Relaxed structures: La3ScGe3

Hydrostatic pressure was applied to La3ScGe3. The atoms and the lattice relaxed at each pressure.

La3ScGe3 (P-6m2), at 1.5 GPa, relaxed in LDA (VASP):
{"group": "P-6m2", "cell": {"a": 4.571, "c": 10.151}, "sites": [["Ge", "1c", "1/3", "2/3", 0], ["Ge", "2g", 0, 0, 0.3365], ["La", "1d", "1/3", "2/3", 0.5], ["La", "2i", "2/3", "1/3", 0.2008], ["Sc", "1a", 0, 0, 0]]}

La3ScGe3 (P-6m2), at 3 GPa, relaxed in LDA (VASP):
{"group": "P-6m2", "cell": {"a": 4.557, "c": 9.995}, "sites": [["Ge", "1c", "1/3", "2/3", 0], ["Ge", "2g", 0, 0, 0.3369], ["La", "1d", "1/3", "2/3", 0.5], ["La", "2i", "2/3", "1/3", 0.2005], ["Sc", "1a", 0, 0, 0]]}

La3ScGe3 (P-6m2), at 4.5 GPa, relaxed in LDA (VASP):
{"group": "P-6m2", "cell": {"a": 4.547, "c": 9.828}, "sites": [["Ge", "1c", "1/3", "2/3", 0], ["Ge", "2g", 0, 0, 0.3375], ["La", "1d", "1/3", "2/3", 0.5], ["La", "2i", "2/3", "1/3", 0.2003], ["Sc", "1a", 0, 0, 0]]}
